Relaxed structures from a DFT study of Mg on Ga's site at the As core of the 30° Shockley partial in GaAs (F-43m)

They can include metastable forms and reference structures, such as a clean host or a free molecule. Learned potentials proposed many of the starting structures, and made any amorphous part.

The defect in the dipole's cell (As288Ga287Mg, charge +1), relaxed in r2SCAN:
576
Lattice="21.4436 -19.6645 0.9696 20.3312 19.6645 -0.8532 0 0 16.0337" pbc="T T T"
As 12.492 9.407 -0.359
Ga 28.722 10.228 -0.289
As 17.193 6.134 -0.185
As 24.15 6.124 -0.155
Ga 19.511 6.94 -0.154
Ga 26.457 6.938 -0.207
As 19.483 9.393 -0.169
As 26.425 9.388 -0.214
Ga 14.825 10.213 -0.234
Ga 21.799 10.202 -0.164
As 14.852 12.676 -0.207
Ga 24.105 13.467 -0.16
As 21.911 2.853 -0.071
Ga 17.257 3.682 -0.118
Ga 24.217 3.671 -0.097
As 21.796 12.655 -0.13
Ga 17.182 13.486 -0.138
As 24.123 15.911 -0.086
Ga 15.23 0.418 0.034
Ga 22.024 0.4 0.047
As 17.25 15.944 -0.049
Ga 19.58 16.776 -0.027
As 12.997 -0.454 0.105
Ga 26.862 -2.858 0.24
Ga 12.982 -2.914 0.271
As 29.295 -6.933 0.404
As 10.76 -3.913 0.447
As 31.641 -3.585 0.396
Ga 10.731 -6.314 0.452
Ga 31.623 -6.067 0.497
As 8.39 -7.005 0.591
Ga 6.082 -2.919 0.672
As 6.138 -0.498 0.807
Ga 33.996 -2.811 0.861
Ga 3.936 0.41 0.946
As 41.22 -0.424 1.104
Ga 38.933 0.412 1.169
As 4.252 2.863 1.223
As 34.162 -0.369 1.29
Ga 6.626 3.686 1.336
As 6.643 6.151 1.381
Ga 34.491 3.747 1.508
As 34.531 6.188 1.54
Ga 8.988 6.938 1.565
Ga 11.329 10.259 1.618
As 9.62 -0.616 1.651
As 11.424 2.803 1.702
As 32.193 2.991 1.68
As 13.689 6.135 1.724
Ga 29.91 6.997 1.673
As 29.892 9.435 1.69
Ga 13.729 3.674 1.798
As 27.622 6.135 1.789
Ga 16.013 6.946 1.804
As 15.999 9.404 1.783
As 22.961 9.392 1.837
Ga 18.322 10.213 1.833
Ga 25.272 10.208 1.798
As 25.267 12.66 1.827
As 18.43 2.859 1.911
As 25.382 2.857 1.911
Ga 20.742 3.672 1.92
Ga 27.681 3.679 1.852
As 20.677 6.126 1.859
Ga 22.99 6.938 1.85
As 18.337 12.672 1.87
Ga 20.656 13.488 1.884
Ga 23.029 16.779 1.949
As 23.219 -0.418 2.049
As 30.043 -0.41 1.956
Ga 11.776 0.367 2.033
Ga 25.52 0.403 2.011
As 20.711 15.945 1.972
As 16.273 -0.411 2.107
Ga 18.571 0.408 2.068
As 18.734 -16.789 2.214
Ga 21.049 -15.96 2.181
As 21.043 -3.684 2.19
Ga 16.403 -2.865 2.212
Ga 23.356 -2.87 2.194
As 21.114 -13.503 2.261
Ga 16.503 -12.669 2.316
Ga 23.438 -12.688 2.273
As 16.506 -10.219 2.337
As 23.456 -10.229 2.297
Ga 18.816 -9.406 2.295
Ga 25.78 -9.412 2.341
As 18.792 -6.952 2.274
As 25.769 -6.953 2.311
Ga 14.153 -6.153 2.346
Ga 21.104 -6.139 2.26
As 14.11 -3.7 2.296
As 28.052 -3.677 2.287
Ga 30.373 -2.822 2.324
Ga 28.095 -6.134 2.382
Ga 9.562 -2.973 2.356
Ga 32.168 0.652 2.385
As 30.452 -10.25 2.487
Ga 11.878 -9.438 2.464
As 11.86 -6.998 2.485
As 32.793 -6.929 2.536
Ga 7.235 -6.165 2.608
As 7.243 -3.723 2.657
Ga 35.133 -6.15 2.755
As 35.189 -3.691 2.844
Mg 7.51 0.432 2.77
Ga 37.543 -2.891 2.932
As 2.847 -0.422 2.975
Ga 0.564 0.416 3.037
As 37.787 -0.437 3.153
Ga 35.504 0.366 3.257
As 7.833 2.909 3.354
As 35.619 2.854 3.465
Ga 10.163 3.645 3.613
As 10.189 6.118 3.601
Ga 33.382 6.989 3.563
Ga 31.087 3.846 3.693
As 31.053 6.259 3.68
Ga 12.505 6.958 3.702
As 12.503 9.427 3.651
Ga 28.736 10.229 3.712
As 14.921 2.858 3.846
As 28.843 2.86 3.844
As 17.186 6.127 3.825
Ga 26.464 6.95 3.798
As 19.486 9.395 3.839
As 26.432 9.401 3.792
Ga 14.83 10.23 3.775
Ga 21.802 10.209 3.844
As 14.848 12.692 3.805
Ga 24.125 13.486 3.847
As 21.916 2.855 3.934
Ga 17.245 3.671 3.895
Ga 24.219 3.671 3.91
As 24.158 6.126 3.852
Ga 19.506 6.938 3.856
As 21.812 12.666 3.878
Ga 17.178 13.492 3.876
As 24.175 15.941 3.925
Ga 22.059 0.403 4.043
Ga 28.915 0.379 3.981
As 17.234 15.949 3.972
Ga 19.562 16.777 3.987
As 19.765 -0.416 4.062
As 26.628 -0.421 4.058
Ga 15.045 0.412 4.081
As 22.194 -16.786 4.18
Ga 17.581 -15.964 4.232
Ga 24.532 -15.966 4.192
As 17.576 -3.688 4.212
As 24.532 -3.689 4.222
Ga 19.878 -2.869 4.184
As 12.724 -0.433 4.18
As 17.646 -13.505 4.305
As 24.596 -13.504 4.279
Ga 19.957 -12.684 4.27
Ga 26.927 -12.68 4.345
As 19.971 -10.226 4.297
Ga 22.289 -9.412 4.296
As 15.328 -6.962 4.335
As 22.27 -6.955 4.274
Ga 17.632 -6.141 4.278
Ga 24.59 -6.144 4.3
Ga 12.93 -2.88 4.289
Ga 26.851 -2.866 4.256
As 13.053 -10.241 4.435
As 26.954 -10.217 4.36
Ga 15.352 -9.411 4.351
As 29.3 -6.929 4.412
As 31.659 -3.582 4.401
Ga 29.289 -9.403 4.466
Ga 10.666 -6.128 4.473
Ga 31.63 -6.065 4.503
As 10.623 -3.65 4.467
As 8.381 -6.988 4.592
Ga 6.152 -2.872 4.737
Ga 34.038 -2.847 4.854
As 6.35 -0.435 4.891
Ga 32.253 0.647 4.868
Ga 4.075 0.409 4.981
As 41.155 -0.422 5.131
Ga 38.867 0.415 5.209
As 4.263 2.879 5.22
As 34.377 -0.434 5.284
Ga 6.613 3.73 5.288
As 6.642 6.18 5.401
Ga 34.513 3.751 5.486
As 34.54 6.19 5.547
As 32.23 2.971 5.643
Ga 8.991 6.943 5.566
Ga 11.329 10.263 5.628
As 11.38 2.804 5.712
As 13.677 6.12 5.736
Ga 29.905 7.005 5.709
As 29.89 9.441 5.708
Ga 13.714 3.653 5.818
Ga 27.673 3.683 5.83
As 27.618 6.139 5.797
Ga 16.006 6.937 5.814
As 15.996 9.398 5.789
As 22.958 9.388 5.844
Ga 18.32 10.208 5.841
Ga 25.268 10.199 5.808
As 25.256 12.648 5.841
As 18.435 2.858 5.915
As 25.376 2.856 5.92
Ga 20.746 3.671 5.927
As 20.679 6.125 5.866
Ga 22.991 6.935 5.855
As 18.34 12.666 5.874
Ga 20.659 13.486 5.889
Ga 23.029 16.783 5.942
As 30.242 -0.353 5.951
Ga 18.589 0.408 6.039
Ga 25.483 0.402 6.049
As 20.713 15.944 5.971
As 16.298 -0.419 6.052
As 23.192 -0.421 6.075
As 18.72 -16.787 6.226
Ga 21.038 -15.957 6.189
As 21.041 -3.686 6.204
Ga 16.407 -2.872 6.203
Ga 23.352 -2.873 6.206
As 21.11 -13.5 6.269
Ga 16.509 -12.667 6.321
Ga 23.433 -12.68 6.278
As 16.509 -10.217 6.348
As 23.457 -10.221 6.305
Ga 18.818 -9.406 6.305
As 18.791 -6.952 6.287
As 25.778 -6.943 6.32
Ga 14.16 -6.16 6.339
Ga 21.103 -6.141 6.272
As 14.115 -3.709 6.272
As 28.076 -3.657 6.292
Ga 30.402 -2.786 6.322
Ga 11.605 0.396 6.252
Ga 11.877 -9.441 6.436
Ga 25.782 -9.403 6.352
As 11.863 -7 6.422
Ga 28.107 -6.12 6.389
As 30.453 -10.246 6.498
As 32.79 -6.926 6.549
Ga 7.231 -6.214 6.626
Ga 9.518 -2.996 6.602
As 7.224 -3.779 6.707
Ga 35.128 -6.147 6.776
As 35.174 -3.687 6.881
As 2.836 -0.413 6.939
Ga 37.523 -2.878 6.954
Ga 0.561 0.425 7.012
Ga 7.295 0.423 6.971
As 9.49 -0.603 7.245
As 37.704 -0.418 7.208
Ga 35.407 0.441 7.344
As 7.746 2.849 7.312
As 35.601 2.899 7.486
Ga 10.136 3.599 7.636
As 10.151 6.083 7.612
Ga 33.376 6.992 7.567
Ga 31.089 3.727 7.679
As 31.073 6.178 7.677
Ga 12.483 6.933 7.71
As 12.492 9.408 7.658
Ga 28.725 10.22 7.725
As 28.816 2.884 7.842
As 17.193 6.134 7.833
Ga 26.457 6.936 7.81
As 19.486 9.396 7.849
As 26.426 9.387 7.802
Ga 14.825 10.214 7.782
As 14.852 12.676 7.81
Ga 29.001 0.439 7.915
As 14.945 2.855 7.851
As 21.912 2.853 7.945
Ga 17.256 3.681 7.899
Ga 24.217 3.67 7.919
As 24.15 6.123 7.862
Ga 19.512 6.941 7.863
Ga 21.802 10.207 7.853
As 21.804 12.664 7.888
Ga 17.182 13.486 7.879
Ga 24.114 13.48 7.857
As 24.136 15.934 7.934
As 26.7 -0.409 8.034
As 17.248 15.944 7.97
Ga 19.577 16.777 7.992
As 12.956 -0.454 8.137
As 19.724 -0.415 8.078
Ga 15.204 0.414 8.06
Ga 22.025 0.399 8.062
As 22.193 -16.779 8.182
Ga 17.58 -15.959 8.248
Ga 24.529 -15.953 8.185
As 17.561 -3.685 8.221
As 24.542 -3.682 8.228
Ga 19.866 -2.868 8.193
As 17.644 -13.502 8.316
As 24.592 -13.495 8.284
Ga 19.957 -12.683 8.28
As 19.975 -10.226 8.306
Ga 22.292 -9.411 8.306
As 15.315 -6.961 8.345
As 22.276 -6.953 8.282
Ga 17.622 -6.14 8.288
Ga 24.596 -6.139 8.308
Ga 12.983 -2.916 8.29
Ga 26.863 -2.858 8.257
Ga 26.922 -12.672 8.36
As 13.032 -10.224 8.44
As 26.951 -10.212 8.375
Ga 15.342 -9.413 8.359
As 29.295 -6.93 8.424
As 31.641 -3.584 8.414
Ga 29.287 -9.404 8.476
Ga 10.73 -6.303 8.473
Ga 31.623 -6.066 8.515
As 10.753 -3.894 8.469
As 8.394 -7.013 8.603
Ga 6.103 -2.901 8.727
Ga 33.996 -2.809 8.878
As 6.131 -0.431 8.915
Ga 3.895 0.442 8.997
As 41.205 -0.423 9.13
Ga 38.922 0.413 9.19
As 4.219 2.886 9.233
As 34.16 -0.368 9.305
Ga 6.586 3.687 9.304
As 6.636 6.148 9.404
Ga 34.491 3.746 9.524
As 34.531 6.187 9.555
Ga 8.982 6.93 9.582
Ga 11.326 10.253 9.637
As 11.423 2.81 9.703
As 32.192 2.992 9.697
As 13.685 6.13 9.739
Ga 29.912 6.991 9.688
As 29.895 9.428 9.704
As 9.574 -0.622 9.774
Ga 13.738 3.672 9.815
As 27.623 6.133 9.805
Ga 16.012 6.944 9.822
As 15.997 9.402 9.8
Ga 25.27 10.201 9.815
As 25.262 12.653 9.843
As 18.431 2.858 9.926
As 25.382 2.856 9.928
Ga 20.743 3.671 9.937
Ga 27.681 3.677 9.868
As 20.677 6.124 9.876
Ga 22.989 6.936 9.867
As 22.959 9.39 9.853
Ga 18.321 10.212 9.85
As 18.336 12.67 9.886
Ga 20.656 13.487 9.902
As 30.042 -0.41 9.973
Ga 25.521 0.402 10.026
As 20.708 15.945 9.989
Ga 23.025 16.776 9.967
As 16.276 -0.416 10.117
As 23.221 -0.418 10.063
Ga 11.76 0.394 10.077
Ga 18.573 0.407 10.08
As 18.73 -16.787 10.233
Ga 21.044 -15.956 10.198
As 21.045 -3.685 10.206
Ga 16.409 -2.869 10.226
Ga 23.357 -2.871 10.21
As 21.11 -13.5 10.279
Ga 16.503 -12.671 10.332
Ga 23.432 -12.684 10.291
As 23.454 -10.225 10.317
Ga 18.816 -9.407 10.31
As 18.793 -6.953 10.29
As 25.768 -6.95 10.332
Ga 21.105 -6.14 10.277
As 14.117 -3.706 10.308
As 28.052 -3.677 10.305
Ga 30.372 -2.822 10.341
As 16.507 -10.221 10.352
Ga 25.777 -9.406 10.366
Ga 14.159 -6.16 10.36
Ga 28.095 -6.133 10.402
Ga 9.556 -3.013 10.404
Ga 32.167 0.652 10.403
As 30.448 -10.256 10.507
Ga 11.88 -9.446 10.476
As 11.866 -7.006 10.495
As 32.79 -6.934 10.554
Ga 7.237 -6.205 10.621
As 7.251 -3.764 10.675
Ga 35.13 -6.153 10.773
Ga 7.491 0.413 10.779
As 35.186 -3.693 10.862
Ga 37.538 -2.892 10.949
As 2.821 -0.424 11.002
Ga 0.541 0.422 11.063
As 37.777 -0.438 11.172
Ga 35.496 0.367 11.276
As 7.796 2.826 11.3
As 35.617 2.855 11.484
Ga 10.172 3.583 11.636
As 10.162 6.071 11.618
Ga 33.383 6.986 11.579
Ga 31.087 3.846 11.711
As 31.053 6.259 11.698
Ga 12.488 6.929 11.719
As 12.491 9.405 11.668
Ga 28.74 10.215 11.727
As 17.186 6.126 11.842
Ga 26.464 6.946 11.814
As 26.432 9.396 11.808
Ga 14.821 10.217 11.792
As 14.842 12.682 11.821
As 14.925 2.854 11.862
As 28.842 2.86 11.861
Ga 17.249 3.67 11.911
Ga 24.219 3.67 11.926
As 24.158 6.124 11.868
Ga 19.507 6.938 11.872
As 19.486 9.395 11.856
Ga 21.803 10.209 11.861
As 21.814 12.667 11.894
Ga 17.172 13.486 11.892
Ga 24.13 13.486 11.866
As 24.181 15.945 11.94
Ga 28.913 0.379 11.998
As 21.916 2.854 11.95
As 17.229 15.944 11.988
Ga 19.555 16.773 12.004
As 19.77 -0.417 12.073
As 26.627 -0.42 12.076
Ga 15.061 0.408 12.092
Ga 22.063 0.403 12.057
As 22.186 -16.782 12.2
Ga 24.52 -15.956 12.215
As 17.579 -3.69 12.228
As 24.531 -3.687 12.24
Ga 19.88 -2.87 12.2
As 12.743 -0.441 12.19
Ga 17.578 -15.963 12.251
As 17.643 -13.504 12.323
As 24.589 -13.499 12.3
Ga 19.954 -12.683 12.289
As 19.969 -10.225 12.315
Ga 22.287 -9.412 12.316
As 22.268 -6.954 12.293
Ga 17.634 -6.143 12.295
Ga 24.588 -6.141 12.32
Ga 12.942 -2.89 12.302
Ga 26.85 -2.865 12.274
Ga 26.924 -12.689 12.369
As 13.054 -10.245 12.449
As 26.953 -10.224 12.38
Ga 15.353 -9.414 12.367
As 15.331 -6.966 12.351
As 29.298 -6.933 12.431
As 31.657 -3.584 12.419
Ga 29.287 -9.408 12.485
Ga 10.677 -6.155 12.485
Ga 31.628 -6.068 12.521
As 10.643 -3.682 12.486
As 8.389 -7.007 12.606
Ga 6.174 -2.907 12.727
As 6.415 -0.445 12.828
Ga 34.036 -2.848 12.872
Ga 32.25 0.648 12.886
Ga 4.091 0.408 12.964
As 41.137 -0.425 13.149
Ga 38.853 0.416 13.228
As 4.256 2.867 13.234
As 34.373 -0.435 13.304
Ga 6.611 3.663 13.316
As 6.65 6.131 13.402
Ga 34.511 3.752 13.504
As 34.538 6.191 13.566
Ga 8.99 6.924 13.588
Ga 11.326 10.254 13.645
As 11.388 2.784 13.736
As 32.228 2.972 13.661
Ga 29.905 7.005 13.728
As 29.89 9.44 13.729
Ga 13.72 3.649 13.833
Ga 27.672 3.683 13.848
As 13.674 6.114 13.753
As 27.617 6.138 13.815
Ga 16.004 6.934 13.83
As 15.993 9.395 13.805
Ga 25.267 10.195 13.823
As 18.437 2.858 13.932
As 25.375 2.856 13.938
Ga 20.747 3.671 13.943
As 20.679 6.124 13.882
Ga 22.991 6.934 13.871
As 22.957 9.386 13.861
Ga 18.319 10.206 13.857
As 25.256 12.642 13.857
As 18.337 12.664 13.89
Ga 20.657 13.484 13.905
As 30.239 -0.353 13.968
As 20.712 15.941 13.984
Ga 23.029 16.779 13.96
As 16.315 -0.42 14.062
As 23.191 -0.42 14.093
Ga 18.601 0.408 14.051
Ga 25.482 0.402 14.066
As 18.718 -16.787 14.245
Ga 21.037 -15.956 14.213
As 21.04 -3.685 14.222
Ga 16.411 -2.873 14.22
Ga 23.351 -2.871 14.224
As 21.107 -13.5 14.288
Ga 16.507 -12.666 14.34
Ga 23.43 -12.682 14.303
As 23.455 -10.222 14.324
Ga 18.816 -9.405 14.324
As 18.789 -6.951 14.306
As 25.777 -6.944 14.337
Ga 21.102 -6.14 14.29
As 14.121 -3.712 14.29
As 28.075 -3.658 14.309
Ga 30.401 -2.786 14.339
Ga 11.637 0.374 14.256
As 16.507 -10.217 14.367
Ga 25.781 -9.405 14.37
As 11.869 -7.013 14.439
Ga 14.163 -6.164 14.355
Ga 28.106 -6.12 14.406
As 30.451 -10.261 14.513
Ga 11.88 -9.451 14.452
As 32.787 -6.934 14.565
Ga 7.233 -6.229 14.633
Ga 9.533 -3.031 14.605
As 7.233 -3.8 14.707
Ga 35.126 -6.151 14.793
As 35.172 -3.69 14.897
As 2.846 -0.419 14.928
Ga 37.521 -2.88 14.971
Ga 0.568 0.422 15.01
Ga 7.347 0.399 14.963
As 9.541 -0.639 15.196
As 37.701 -0.419 15.228
As 7.764 2.827 15.345
Ga 35.405 0.442 15.363
As 35.601 2.899 15.503
As 10.155 6.074 15.632
Ga 33.375 6.994 15.587
Ga 10.153 3.586 15.667
Ga 31.088 3.728 15.697
As 31.072 6.179 15.697
Ga 12.484 6.931 15.729
Ga 28.999 0.439 15.933
As 14.947 2.857 15.87
As 28.815 2.884 15.86
As 19.723 -0.414 16.097
As 26.699 -0.409 16.052
As 22.201 -16.784 16.199
Ga 24.543 -15.968 16.224
As 17.559 -3.683 16.242
As 24.541 -3.681 16.245
Ga 19.865 -2.867 16.211
Ga 17.58 -15.959 16.267
As 17.643 -13.501 16.334
As 24.597 -13.507 16.3
Ga 19.956 -12.683 16.3
As 19.974 -10.225 16.324
Ga 22.291 -9.41 16.324
As 22.275 -6.953 16.3
Ga 17.619 -6.138 16.306
Ga 24.595 -6.138 16.324
Ga 26.93 -12.693 16.368
As 26.954 -10.226 16.382
Ga 15.34 -9.411 16.378
As 15.313 -6.958 16.365
As 13.031 -10.222 16.462
Ga 29.287 -9.408 16.489
